Relaxed point defects in TlLaTiO4 (P4/nmm)

Each is one defect in a periodic cell, named by the atoms that it adds and removes. Nearby atoms may have rearranged, and its site needn't be the most stable one. Unless it was free, the lattice is the bulk crystal's, which may come from another functional.

La in place of one O atom (La17O63Ti16Tl16, charge +3, atomic moments summing to 1 μB), loosely relaxed in r2SCAN+rVV10:
112
Lattice="7.5341 7.5341 0 -7.5341 7.5341 0 0 0 14.6601" pbc="T T T"
Tl 4.692 8.467 1.218
Tl -2.973 8.45 1.274
Tl 0.853 8.471 1.285
Tl 0.838 0.938 1.36
Tl 0.904 4.769 1.428
Tl 0.913 12.154 1.418
Tl 4.485 4.627 1.477
Tl -3.064 4.806 1.51
O -1.066 2.854 1.993
O -1.018 6.507 1.978
O 6.522 6.547 1.985
O 2.656 6.741 2.001
O -4.87 6.779 2.014
O -4.811 10.16 2.035
O 2.72 10.191 1.993
O -1.09 10.437 1.967
Ti -1.068 2.828 3.749
Ti -1.054 6.585 3.739
Ti 6.475 6.58 3.741
Ti -1.063 10.36 3.731
Ti 2.705 2.789 3.791
Ti -4.842 6.621 3.781
Ti 2.703 6.625 3.76
Ti 2.71 10.32 3.751
O 2.7 4.704 4.1
O 2.699 12.242 4.103
O 0.817 2.809 4.238
O -2.948 6.595 4.197
O 0.817 6.595 4.242
O 4.593 6.593 4.197
O -1.065 8.475 4.161
O 6.48 8.47 4.194
O -2.94 10.349 4.245
O 0.819 10.357 4.196
O 4.588 10.356 4.247
O -1.063 4.707 4.264
O 2.701 8.477 4.33
O -1.057 12.239 4.259
O 0.817 14.131 4.275
O -4.835 8.468 4.376
La -2.967 4.71 5.85
La 4.569 4.72 5.847
La 0.769 0.946 5.861
La 0.838 4.718 5.877
La -2.892 8.467 5.889
La 0.787 8.484 5.881
La 4.605 8.459 5.89
La 0.829 12.212 5.882
O -1.041 2.744 6.415
O 2.691 2.928 6.391
O -4.8 6.468 6.373
O 2.729 6.488 6.38
O -1.112 6.678 6.41
O 6.458 6.662 6.426
O -1.035 10.276 6.409
O 2.67 10.481 6.405
O -2.903 4.701 8.316
O 0.72 4.786 8.252
O 0.875 8.441 8.272
O -3.025 8.506 8.347
O 4.473 8.505 8.261
O -2.869 12.191 8.251
O 0.73 12.271 8.336
O -6.594 8.406 8.401
La -1.149 2.929 8.712
La 2.802 2.905 8.698
La -4.76 6.515 8.667
La 6.387 6.472 8.733
La 2.669 6.636 8.735
La 2.695 10.307 8.749
La -1.05 10.364 8.743
La -1.018 6.586 8.754
Ti 0.81 0.981 10.296
O 0.832 2.85 10.316
O 2.696 4.714 10.348
O 6.457 8.462 10.306
O -3.011 6.588 10.445
O 4.563 6.572 10.407
O -1.046 8.472 10.418
O 0.826 10.344 10.413
O 2.698 12.291 10.421
O -1.059 4.722 10.515
O 0.823 6.596 10.495
O 2.702 8.476 10.497
O -2.956 10.372 10.466
O 4.572 10.353 10.461
O 0.883 14.123 10.532
O -4.843 8.417 10.594
O -1.093 12.231 10.555
Ti -2.917 4.661 10.844
Ti -2.886 8.517 10.823
Ti 0.845 4.722 10.91
Ti 4.529 4.727 10.941
Ti 4.577 8.442 10.903
Ti 0.843 8.471 10.934
Ti 0.768 12.178 10.855
La -4.839 6.603 12.399
O -3.204 4.918 12.613
O -3.035 8.271 12.608
O 1.057 12.34 12.629
O 0.935 4.658 12.672
O 4.353 4.69 12.7
O 4.664 8.41 12.651
O 0.794 8.565 12.696
Tl -0.231 1.022 13.039
Tl 2.66 2.916 13.415
Tl -0.959 6.754 13.427
Tl 2.747 10.276 13.431
Tl 2.766 6.631 13.481
Tl -1.151 10.195 13.499
Tl -1.225 3.617 13.881
Tl -1.103 13.384 13.854

La in place of one O atom (La17O63Ti16Tl16, charge +5), loosely relaxed in r2SCAN+rVV10:
112
Lattice="7.5341 7.5341 0 -7.5341 7.5341 0 0 0 14.6601" pbc="T T T"
Tl -3.142 6.591 0.465
Tl 0.948 0.95 1.065
Tl 0.949 12.302 1.179
Tl 0.886 4.733 1.284
Tl 4.718 8.322 1.284
Tl 0.891 8.46 1.284
Tl 4.72 4.925 1.353
Tl -2.798 9.292 1.497
Tl -2.782 3.943 1.612
O -1.186 6.635 1.898
O -0.701 2.654 2.044
O 2.51 2.812 2.026
O 2.917 6.617 1.973
O 6.522 6.643 1.995
O 2.563 10.326 2.046
O -0.71 10.469 2.036
O -4.92 6.694 2.051
Ti -1.038 6.615 3.662
Ti 2.778 6.611 3.746
Ti -0.907 2.791 3.81
Ti 2.731 2.846 3.788
Ti -4.77 6.617 3.804
Ti 6.558 6.611 3.781
Ti -0.914 10.401 3.798
Ti 2.728 10.351 3.808
O -2.866 10.367 4.023
O 4.68 10.366 4.047
O -0.984 4.715 4.138
O 0.872 6.608 4.086
O 2.765 4.726 4.217
O 4.676 6.605 4.232
O -0.989 8.492 4.183
O 2.776 12.254 4.229
O -2.876 6.612 4.252
O -4.764 8.5 4.298
O 2.771 8.476 4.26
O 6.574 8.471 4.315
O -0.966 12.272 4.262
O 0.892 14.144 4.296
O 0.907 2.833 4.418
O 0.901 10.368 4.409
La -2.843 4.704 5.832
La 4.66 4.708 5.849
La 0.911 0.919 5.886
La 0.882 4.794 5.874
La 0.873 8.422 5.874
La -2.842 8.517 5.868
La 4.656 8.491 5.888
La 0.9 12.28 5.923
O -1.08 2.867 6.371
O -4.767 6.592 6.396
O -0.932 6.606 6.411
O 2.708 6.595 6.374
O 6.597 6.599 6.436
O -4.615 10.377 6.398
O -1.102 10.358 6.383
O 2.917 10.405 6.391
O 0.896 4.68 8.276
O -2.811 4.774 8.332
O 4.668 4.773 8.262
O 4.677 8.404 8.272
O 0.88 8.523 8.266
O -6.575 8.468 8.436
O -2.882 8.461 8.365
O 0.882 12.274 8.375
La -1.032 2.94 8.681
La 2.888 2.945 8.703
La 6.434 6.522 8.726
La -4.637 6.554 8.671
La 2.804 6.619 8.729
La -0.961 10.345 8.726
La 2.777 10.344 8.717
La -0.948 6.627 8.756
Ti 0.883 0.993 10.285
O 0.934 2.845 10.437
O 2.825 4.728 10.412
O -4.741 4.795 10.415
O 0.925 6.608 10.425
O 2.809 8.489 10.383
O 6.558 8.508 10.434
O -2.856 10.394 10.425
O 0.925 10.351 10.419
O 4.669 10.363 10.353
O -0.947 4.726 10.478
O -2.916 6.607 10.516
O 4.688 6.597 10.537
O -0.943 8.486 10.485
O -0.996 12.24 10.476
O -6.596 6.643 10.62
O -4.774 8.431 10.615
Ti -2.802 4.659 10.776
Ti -2.789 8.55 10.846
Ti 0.869 12.182 10.792
Ti 0.967 4.735 10.881
Ti 0.968 8.479 10.888
Ti 4.66 8.49 10.888
Ti 4.663 4.73 10.955
La -4.691 6.537 12.336
O 1.027 4.722 12.644
O -3.046 4.771 12.561
O -2.978 8.389 12.613
O 1.112 12.346 12.576
O 4.666 4.675 12.736
O 1.015 8.504 12.657
O 4.673 8.571 12.651
Tl 6.482 6.561 13.139
Tl -1.094 2.951 13.249
Tl -0.707 6.622 13.162
Tl 2.826 2.944 13.31
Tl -0.92 10.331 13.341
Tl 2.816 6.668 13.44
Tl 2.767 10.333 13.488

La in place of one O atom (La17O63Ti16Tl16, charge -3), loosely relaxed in r2SCAN+rVV10:
112
Lattice="7.5341 7.5341 0 -7.5341 7.5341 0 0 0 14.6601" pbc="T T T"
Tl 5.022 8.472 0.939
Tl -3.075 8.475 1.022
Tl -2.818 4.688 1.089
Tl 4.709 4.716 1.088
Tl 0.937 12.427 1.137
Tl 0.938 4.525 1.153
Tl 0.992 8.483 1.309
O -0.99 6.512 1.973
O 2.855 6.495 1.982
O -0.975 10.454 1.973
O 2.843 10.463 1.979
O -1.01 2.915 2.123
O 2.863 2.882 2.094
O -4.663 6.54 2.085
O -1.023 14.037 2.115
Tl 0.883 0.951 2.346
Ti -0.949 6.594 3.713
Ti 2.817 6.588 3.721
Ti -0.946 10.364 3.713
Ti 2.816 10.368 3.718
Ti 2.87 2.874 3.846
Ti -4.665 6.547 3.836
Ti -1.007 2.885 3.872
Ti 6.527 6.535 3.863
O 0.933 6.592 4.197
O -0.941 8.479 4.175
O 2.81 8.478 4.169
O 0.935 10.364 4.202
O 0.936 2.833 4.273
O -0.96 4.741 4.32
O 2.827 4.728 4.314
O -2.808 6.586 4.297
O 4.672 6.577 4.318
O -4.707 8.476 4.265
O 6.573 8.475 4.271
O -2.806 10.369 4.294
O 4.67 10.376 4.313
O -0.958 12.215 4.322
O 2.828 12.227 4.309
O 0.936 14.117 4.264
La -2.835 4.72 5.942
La 0.934 4.744 5.904
La -6.592 8.473 5.909
La -2.798 8.478 5.896
La 0.938 8.476 5.867
La 4.657 8.479 5.896
La -2.83 12.232 5.943
La 0.939 12.215 5.905
O -0.964 2.843 6.394
O -4.696 6.583 6.406
O -0.922 6.635 6.419
O 2.784 6.631 6.417
O -0.92 10.319 6.421
O 2.787 10.327 6.417
O -4.689 10.37 6.403
O -0.956 14.11 6.398
O 0.934 0.948 8.179
O 0.945 4.705 8.247
O -2.821 8.475 8.241
O 0.935 8.478 8.221
O 4.705 8.474 8.234
O 0.948 12.243 8.248
O -2.835 4.719 8.298
O -2.825 12.232 8.297
La -0.941 6.616 8.75
La 2.812 6.613 8.745
La 2.814 10.342 8.748
La -0.914 2.796 8.758
La -4.729 6.617 8.771
La -4.725 10.333 8.77
La -0.939 10.341 8.754
La -0.914 14.145 8.762
O -0.939 0.94 10.385
O 0.945 2.829 10.395
O -0.934 4.711 10.363
O 2.823 4.718 10.377
O -2.826 6.594 10.408
O 0.939 6.614 10.354
O 4.713 6.6 10.372
O -4.707 8.474 10.385
O -0.938 8.476 10.382
O 2.815 8.477 10.373
O 0.94 10.341 10.355
O 4.716 10.348 10.377
O -2.829 10.354 10.411
O -0.936 12.24 10.38
O 2.826 12.233 10.391
O 0.944 14.12 10.391
Ti -2.813 4.697 10.794
Ti 0.943 4.729 10.848
Ti 4.712 4.715 10.794
Ti -2.825 8.473 10.901
Ti 0.94 8.477 10.878
Ti 4.709 8.472 10.872
Ti 0.945 12.221 10.863
Ti -6.587 8.473 11.01
O -2.787 4.667 12.575
O 4.712 4.75 12.575
O 0.939 4.934 12.594
O -2.633 8.467 12.646
O 4.535 8.46 12.619
O 0.945 12.002 12.606
O 0.944 8.478 12.65
Tl -0.946 2.967 13.185
Tl 2.908 3.057 13.17
Tl -4.587 6.345 13.159
Tl -0.991 13.967 13.165
Tl -0.92 6.639 13.519
Tl 2.822 6.651 13.521
Tl -0.934 10.308 13.512
Tl 2.836 10.285 13.515
La -6.5 8.433 14.076

La in place of one O atom (La17O63Ti16Tl16, charge +4, atomic moments summing to 0.5 μB), loosely relaxed in r2SCAN+rVV10:
112
Lattice="7.5341 7.5341 0 -7.5341 7.5341 0 0 0 14.6601" pbc="T T T"
Tl 0.818 12.31 1.188
Tl 0.765 0.971 1.298
Tl -2.997 8.479 1.305
Tl 0.766 8.526 1.304
Tl 0.803 4.748 1.359
Tl -3.03 4.784 1.364
Tl 4.517 8.634 1.412
Tl 4.364 4.454 1.743
O -0.953 2.926 2.003
O -1.107 6.491 1.979
O -4.81 6.721 1.979
O 2.706 6.743 1.977
O 2.616 10.293 1.979
O -0.949 10.44 1.985
O -0.965 14.056 1.984
O 2.569 2.604 2.06
Ti -1.065 6.588 3.741
Ti 2.703 6.635 3.729
Ti 6.487 6.581 3.732
Ti -1.026 10.369 3.746
Ti 2.684 10.364 3.745
Ti -1.053 2.847 3.763
Ti 2.668 2.773 3.826
Ti -4.827 6.609 3.755
O 2.704 4.708 4.098
O -2.945 6.601 4.234
O 0.821 6.603 4.205
O 4.6 6.601 4.202
O -1.048 8.479 4.16
O 6.489 8.478 4.175
O -2.937 10.355 4.16
O 4.588 10.364 4.16
O 2.711 12.255 4.154
O 0.812 2.816 4.332
O -1.054 4.718 4.29
O 2.709 8.495 4.279
O 0.832 10.368 4.291
O -1.049 12.247 4.279
O 0.834 14.133 4.254
O -4.832 8.456 4.368
La 4.578 4.721 5.832
La 0.776 0.909 5.859
La -2.96 4.693 5.856
La 0.854 4.757 5.874
La -2.886 8.487 5.887
La 0.816 8.471 5.878
La 4.599 8.479 5.877
La 0.842 12.244 5.894
O -1.116 2.745 6.404
O 2.77 2.928 6.36
O -4.82 6.472 6.398
O 2.706 6.522 6.385
O -1.055 6.693 6.419
O 6.508 6.678 6.438
O -1.081 10.276 6.415
O 2.756 10.463 6.424
O 0.753 4.733 8.26
O 4.668 4.72 8.255
O 4.478 8.436 8.291
O 0.936 8.496 8.295
O -2.874 4.736 8.357
O -6.544 8.454 8.402
O -3.04 8.464 8.359
O 0.753 12.242 8.353
La -1.108 2.921 8.688
La 2.838 2.93 8.665
La -4.731 6.522 8.669
La 6.392 6.474 8.748
La -0.999 6.595 8.743
La 2.726 6.657 8.75
La -1.015 10.381 8.741
La 2.703 10.304 8.763
Ti 0.867 1.005 10.273
O 2.732 4.723 10.342
O 6.497 8.464 10.293
O 0.871 2.851 10.353
O -1.024 8.48 10.369
O 4.611 10.344 10.408
O -2.931 10.37 10.405
O 2.728 12.304 10.446
O -1.022 4.714 10.487
O -2.983 6.595 10.493
O 0.853 6.606 10.455
O 4.603 6.58 10.521
O 0.849 10.353 10.472
O 0.896 14.14 10.533
O 2.737 8.493 10.616
O -1.074 12.222 10.569
O -4.823 8.419 10.676
Ti -2.874 4.645 10.779
Ti -2.847 8.532 10.818
Ti 0.881 4.737 10.866
Ti 0.844 8.474 10.934
Ti 4.627 8.455 10.921
Ti 0.791 12.199 10.88
Ti 4.555 4.703 10.959
La -4.706 6.551 12.406
O 0.943 4.677 12.637
O -3.104 4.837 12.588
O -2.937 8.308 12.616
O 1.115 12.387 12.639
O 4.355 4.486 12.703
O 0.678 8.491 12.698
O 4.911 8.565 12.67
Tl -0.221 0.307 12.883
Tl 2.621 2.817 13.347
Tl 2.705 10.269 13.385
Tl -1.067 10.416 13.427
Tl -1.185 3.295 13.524
Tl 2.402 6.613 13.465
Tl -1.049 6.738 13.497
Tl 5.402 6.206 14.22

La in place of one O atom (La17O63Ti16Tl16, charge +2, atomic moments summing to 0.5 μB), relaxed in r2SCAN+rVV10:
112
Lattice="7.5341 7.5341 0 -7.5341 7.5341 0 0 0 14.6601" pbc="T T T"
Tl 4.73 8.495 1.196
Tl 0.893 0.895 1.286
Tl -2.969 8.476 1.264
Tl 0.869 8.468 1.262
Tl 0.88 12.181 1.326
Tl 4.545 4.653 1.443
Tl 0.915 4.752 1.404
Tl -3.062 4.816 1.568
O -1.013 2.774 2.006
O -1.034 6.568 1.975
O 6.537 6.61 1.994
O 2.676 6.686 2
O -4.891 6.766 2.042
O 2.652 10.234 1.992
O -1.05 10.394 1.963
O -4.856 10.162 2.05
Ti -1.054 6.59 3.736
Ti 2.696 10.326 3.748
Ti -1.054 10.353 3.731
Ti -1.059 2.812 3.76
Ti 2.701 2.788 3.805
Ti -4.846 6.615 3.808
Ti 2.707 6.611 3.759
Ti 6.478 6.589 3.756
O 2.699 4.698 4.144
O 2.692 12.239 4.15
O -1.062 4.703 4.228
O -2.947 6.593 4.212
O 0.817 6.59 4.226
O 4.595 6.588 4.208
O -1.061 8.473 4.192
O -2.937 10.343 4.225
O 0.814 10.349 4.229
O 4.585 10.35 4.216
O -1.056 12.236 4.228
O 0.817 2.803 4.278
O 2.697 8.472 4.296
O 6.477 8.465 4.251
O 0.813 14.132 4.296
O -4.837 8.466 4.383
La 0.777 0.94 5.883
La -2.958 4.695 5.852
La 0.828 4.723 5.878
La 4.578 4.703 5.852
La -2.894 8.468 5.895
La 0.799 8.464 5.878
La 4.588 8.466 5.885
La 0.823 12.21 5.888
O -1.07 2.79 6.411
O 2.71 2.888 6.401
O -4.803 6.495 6.38
O 2.711 6.528 6.374
O -1.095 6.628 6.405
O 6.461 6.608 6.422
O -1.056 10.314 6.4
O 2.691 10.43 6.404
O 4.631 4.671 8.247
O 0.751 4.758 8.243
O 4.536 8.498 8.245
O -2.916 4.689 8.309
O 0.822 8.446 8.256
O -2.961 8.483 8.327
O 0.758 12.237 8.321
O 0.869 0.876 8.4
La -1.157 2.902 8.724
La 2.784 2.897 8.711
La -4.765 6.51 8.677
La 6.384 6.49 8.736
La 2.671 6.607 8.73
La -1.05 10.337 8.741
La 2.698 10.315 8.75
La -1.025 6.586 8.761
Ti 0.794 0.967 10.333
O 0.823 2.841 10.33
O 2.691 4.705 10.358
O -3.008 6.582 10.447
O 4.56 6.569 10.392
O 2.694 8.462 10.402
O 6.447 8.455 10.382
O 0.825 10.33 10.416
O -2.958 10.365 10.444
O 2.697 12.28 10.422
O -1.064 4.712 10.484
O 0.823 6.585 10.473
O -4.832 8.402 10.491
O -1.045 8.465 10.462
O 4.56 10.34 10.478
O -1.095 12.221 10.502
O 0.882 14.102 10.49
Ti -2.898 8.513 10.826
Ti 0.763 12.17 10.838
Ti -2.917 4.655 10.857
Ti 0.834 4.712 10.922
Ti 4.531 4.722 10.92
Ti 4.548 8.429 10.927
Ti 0.854 8.454 10.937
La -4.855 6.593 12.376
O -3.206 4.926 12.613
O -3.106 8.304 12.604
O 1.002 12.342 12.615
O 0.904 4.668 12.675
O 4.422 4.705 12.678
O 4.458 8.353 12.665
O 0.899 8.556 12.692
Tl 0.006 1.232 13.069
Tl -1.097 10.28 13.425
Tl 2.715 2.944 13.526
Tl 2.721 6.6 13.537
Tl -1.008 6.748 13.483
Tl 2.784 10.274 13.457
Tl -1.152 13.626 13.742
Tl -1.243 3.642 13.99

La in place of one O atom (La17O63Ti16Tl16, charge -2, atomic moments summing to 0.5 μB), loosely relaxed in r2SCAN+rVV10:
112
Lattice="7.5341 7.5341 0 -7.5341 7.5341 0 0 0 14.6601" pbc="T T T"
Tl -2.821 4.697 1.114
Tl 4.708 4.711 1.113
Tl -3.059 8.476 1.118
Tl 4.968 8.47 1.103
Tl 0.938 12.438 1.141
Tl 0.941 4.515 1.161
Tl 0.956 8.478 1.356
O 2.878 6.543 1.972
O -1.004 6.556 1.967
O -0.997 10.407 1.968
O 2.868 10.414 1.969
O -1.02 2.911 2.123
O 2.873 2.895 2.097
O -4.655 6.528 2.087
O 6.502 6.506 2.115
Tl 0.892 0.95 2.315
Ti -0.951 6.598 3.715
Ti 2.821 6.594 3.72
Ti -0.948 10.359 3.716
Ti 2.819 10.362 3.717
Ti -4.666 6.544 3.841
Ti -1.003 2.885 3.876
Ti 2.869 2.877 3.851
Ti 6.53 6.534 3.867
O 0.935 6.599 4.182
O -0.943 8.478 4.186
O 2.815 8.478 4.18
O 0.936 10.356 4.186
O 0.937 2.835 4.265
O -0.958 4.745 4.309
O 2.828 4.736 4.304
O -2.806 6.586 4.298
O 4.673 6.579 4.317
O -4.707 8.475 4.252
O 6.576 8.475 4.26
O -2.804 10.368 4.298
O 4.671 10.373 4.313
O -0.957 12.21 4.31
O 2.829 12.219 4.299
O 0.937 14.115 4.257
La 0.939 0.941 5.905
La -2.839 4.721 5.941
La 0.938 4.751 5.904
La -2.792 8.475 5.899
La 0.934 8.478 5.873
La 4.662 8.476 5.9
La -2.831 12.235 5.942
La 0.944 12.204 5.904
O -0.966 2.851 6.383
O -4.694 6.583 6.394
O -0.914 6.627 6.422
O 2.777 6.634 6.418
O -0.912 10.326 6.424
O 2.782 10.323 6.42
O -4.686 10.37 6.39
O -0.955 14.102 6.386
O 0.933 0.948 8.171
O 0.949 4.713 8.248
O -2.81 8.475 8.244
O 0.936 8.477 8.241
O 4.697 8.473 8.236
O 0.951 12.237 8.249
O -2.837 4.72 8.307
O -2.824 12.232 8.306
La -0.913 2.793 8.746
La 2.808 6.615 8.749
La 6.617 6.615 8.75
La -4.724 6.609 8.758
La -0.937 6.624 8.754
La -4.724 10.341 8.755
La -0.931 10.33 8.757
La 2.807 10.344 8.751
O -0.938 0.94 10.374
O 0.947 2.829 10.379
O -0.931 4.708 10.362
O 2.825 4.717 10.387
O -2.827 6.594 10.419
O 0.94 6.609 10.378
O 4.715 6.602 10.381
O -4.706 8.475 10.363
O -0.942 8.476 10.411
O 2.82 8.478 10.397
O 0.939 10.346 10.381
O 4.718 10.346 10.376
O -2.829 10.354 10.417
O -0.934 12.242 10.379
O 2.826 12.235 10.404
O 0.945 14.121 10.375
Ti -2.809 4.694 10.776
Ti 0.945 4.717 10.849
Ti 4.716 4.715 10.778
Ti -2.834 8.473 10.904
Ti 0.941 8.477 10.885
Ti 4.718 8.474 10.874
Ti 0.944 12.234 10.865
Ti -6.583 8.473 10.991
O -2.779 4.66 12.57
O 4.722 4.75 12.572
O 0.938 4.877 12.608
O 4.577 8.469 12.634
O 0.934 12.061 12.622
O -2.685 8.469 12.662
O 0.945 8.477 12.661
Tl 2.949 3.064 13.131
Tl -4.544 6.34 13.117
Tl -1.04 13.97 13.141
Tl -1.007 2.971 13.157
Tl -0.907 6.631 13.487
Tl 2.805 6.642 13.487
Tl -0.918 10.314 13.484
Tl 2.814 10.296 13.485
La -6.495 8.431 14.024

La in place of one Ti atom (La17O64Ti15Tl16, charge -1), loosely relaxed in r2SCAN+rVV10:
112
Lattice="7.5341 7.5341 0 -7.5341 7.5341 0 0 0 14.6601" pbc="T T T"
Tl -2.843 4.711 1.292
Tl 4.694 4.703 1.29
Tl 0.928 4.753 1.309
Tl -2.777 8.475 1.324
Tl 0.941 8.47 1.252
Tl 4.664 8.477 1.313
Tl 0.928 12.192 1.308
Tl 0.922 0.943 1.481
O -1.013 2.905 1.979
O 2.877 2.879 1.98
O -4.655 6.539 1.981
O -0.952 6.589 1.97
O 2.828 6.588 1.967
O -0.942 10.361 1.971
O 2.818 10.362 1.967
O -1.014 14.048 1.978
Ti -0.956 2.836 3.745
Ti 2.827 2.831 3.747
Ti -4.707 6.584 3.748
Ti -0.948 6.59 3.749
Ti 2.823 6.59 3.746
Ti 6.578 6.581 3.745
Ti 2.821 10.359 3.746
Ti -0.946 10.359 3.75
O 0.936 2.838 4.179
O -0.95 4.716 4.208
O 2.825 4.714 4.202
O -2.824 6.588 4.208
O 0.938 6.591 4.182
O 4.698 6.586 4.208
O -4.702 8.475 4.177
O -0.946 8.474 4.184
O 2.821 8.475 4.179
O 6.573 8.475 4.167
O -2.823 10.36 4.203
O 0.938 10.357 4.19
O 4.696 10.364 4.204
O -0.949 12.234 4.207
O 2.824 12.236 4.202
O 0.936 14.112 4.177
La 0.935 0.942 5.854
La -2.829 4.709 5.882
La 0.939 4.719 5.872
La 4.705 4.708 5.882
La -2.818 8.473 5.875
La 0.939 8.475 5.873
La 4.695 8.475 5.87
La 0.94 12.23 5.874
O -0.958 2.834 6.344
O -4.705 6.583 6.346
O -0.931 6.601 6.342
O 2.808 6.606 6.339
O -0.94 10.348 6.342
O 2.817 10.345 6.34
O -4.699 10.365 6.345
O -0.951 14.115 6.345
O 0.932 0.948 8.14
O -2.837 4.717 8.232
O 4.697 4.708 8.23
O 0.954 4.801 8.196
O -2.731 8.467 8.202
O 0.938 8.478 8.235
O 4.618 8.47 8.194
O 0.955 12.14 8.198
La -0.937 2.82 8.735
La 2.824 2.831 8.74
La -4.702 6.583 8.741
La -0.934 6.603 8.743
La 2.815 6.602 8.741
La 6.589 6.593 8.735
La -0.93 10.345 8.741
La 2.813 10.347 8.743
O 0.945 2.935 10.291
O -4.597 8.473 10.284
O 6.479 8.473 10.293
O 0.945 14.014 10.279
O -0.94 4.723 10.384
O 2.83 4.73 10.426
O -2.801 6.585 10.429
O 0.939 6.602 10.448
O 4.69 6.591 10.406
O 2.812 8.475 10.448
O -2.805 10.363 10.412
O 4.692 10.356 10.392
O -0.942 12.226 10.388
O 2.832 12.218 10.431
O -0.931 8.476 10.452
O 0.939 10.348 10.455
Ti -2.813 4.697 10.873
Ti 0.941 4.711 10.899
Ti -2.822 8.477 10.901
Ti 0.941 8.474 10.928
Ti 4.703 8.474 10.896
Ti -2.817 12.246 10.877
Ti 0.939 12.241 10.898
La -6.586 8.471 11.405
O -2.752 4.643 12.641
O -2.774 12.271 12.645
O 0.913 4.603 12.679
O -2.928 8.488 12.681
O 0.945 8.47 12.7
O 4.808 8.484 12.677
O 0.911 12.36 12.677
Tl -0.988 6.587 13.305
Tl 2.842 6.55 13.294
Tl -0.983 10.375 13.31
Tl 2.83 10.407 13.291
Tl -1.03 2.909 13.638
Tl -4.655 6.554 13.724
O -6.373 8.417 13.67
Tl -4.662 10.388 13.712
Tl -1.01 14.053 13.663

La in place of one Tl atom (La17O64Ti16Tl15, charge +2), loosely relaxed in r2SCAN+rVV10:
112
Lattice="7.5341 7.5341 0 -7.5341 7.5341 0 0 0 14.6601" pbc="T T T"
Tl 0.94 4.776 1.233
Tl -2.754 8.478 1.233
Tl 0.937 8.467 1.162
Tl 4.633 8.477 1.234
Tl 0.94 12.163 1.233
Tl -2.834 4.712 1.325
Tl 4.712 4.714 1.324
O -0.788 2.677 2.023
O 2.67 2.671 2.022
O -0.927 6.609 1.966
O 2.809 6.61 1.965
O -4.856 6.736 2.024
O -0.92 10.339 1.965
O 2.807 10.333 1.967
O -0.791 14.263 2.025
La -6.599 8.466 2.195
Ti -0.921 6.612 3.737
Ti 2.802 6.613 3.736
Ti -0.919 10.333 3.736
Ti 2.804 10.333 3.737
Ti -0.984 2.867 3.812
Ti 2.868 2.866 3.811
Ti -4.666 6.546 3.814
Ti -0.986 14.078 3.816
O -0.88 0.938 4.161
O 0.942 2.767 4.174
O -0.94 4.72 4.185
O 2.821 4.72 4.185
O -6.592 6.646 4.173
O -2.813 6.594 4.193
O 0.941 6.592 4.22
O 4.695 6.592 4.191
O -4.77 8.474 4.166
O -0.94 8.473 4.218
O 2.824 8.472 4.221
O -2.813 10.352 4.185
O 0.942 10.354 4.223
O 4.696 10.351 4.19
O -0.938 12.225 4.19
O 2.824 12.226 4.185
La 0.938 0.939 5.941
La -2.824 4.702 5.915
La 0.94 4.718 5.902
La -2.812 8.476 5.9
La 0.941 8.473 5.915
La 4.701 8.475 5.903
La -2.826 12.235 5.915
La 0.943 12.228 5.903
O -0.949 2.829 6.318
O -4.7 6.583 6.319
O 6.583 6.584 6.316
O -4.699 10.362 6.319
O -0.946 6.583 6.382
O 2.83 6.583 6.382
O -0.948 10.359 6.382
O 2.828 10.364 6.381
O 0.942 4.682 8.242
O -2.845 8.47 8.242
O 4.728 8.471 8.243
O 0.942 12.259 8.242
O 0.943 0.943 8.26
O -2.827 4.709 8.253
O 0.942 8.474 8.265
O -2.824 12.241 8.253
La -0.945 2.821 8.764
La 2.827 2.826 8.767
La -4.711 6.589 8.768
La -0.942 6.589 8.771
La 2.825 6.587 8.771
La -0.942 10.357 8.77
La 2.828 10.358 8.769
La -0.941 14.126 8.764
O -0.937 0.939 10.434
O -2.822 2.823 10.431
O 0.941 2.818 10.435
O -4.708 4.709 10.431
O -0.942 4.702 10.427
O 2.826 4.702 10.432
O -6.593 6.595 10.433
O -2.829 6.589 10.432
O 0.941 6.585 10.432
O 4.713 6.59 10.431
O -4.713 8.474 10.43
O -0.947 8.473 10.431
O 2.83 8.473 10.43
O -2.829 10.357 10.432
O 0.942 10.362 10.433
O -0.942 12.245 10.428
Ti -2.825 4.706 10.907
Ti 0.941 4.703 10.906
Ti -6.591 8.473 10.921
Ti -2.829 8.474 10.906
Ti 0.942 8.473 10.894
Ti 4.713 8.474 10.906
Ti -2.825 12.241 10.907
Ti 0.942 12.245 10.906
O -2.822 4.706 12.677
O 0.939 4.702 12.675
O -6.587 8.472 12.699
O -2.833 8.474 12.674
O 0.943 8.473 12.662
O 4.712 8.474 12.674
O -2.822 12.243 12.677
O 0.939 12.249 12.674
Tl -0.942 6.591 13.335
Tl 2.829 6.589 13.333
Tl -0.944 10.361 13.331
Tl 2.829 10.363 13.331
Tl -0.94 2.828 13.372
Tl 2.828 2.827 13.372
Tl -4.706 6.594 13.372
Tl 6.596 6.595 13.373
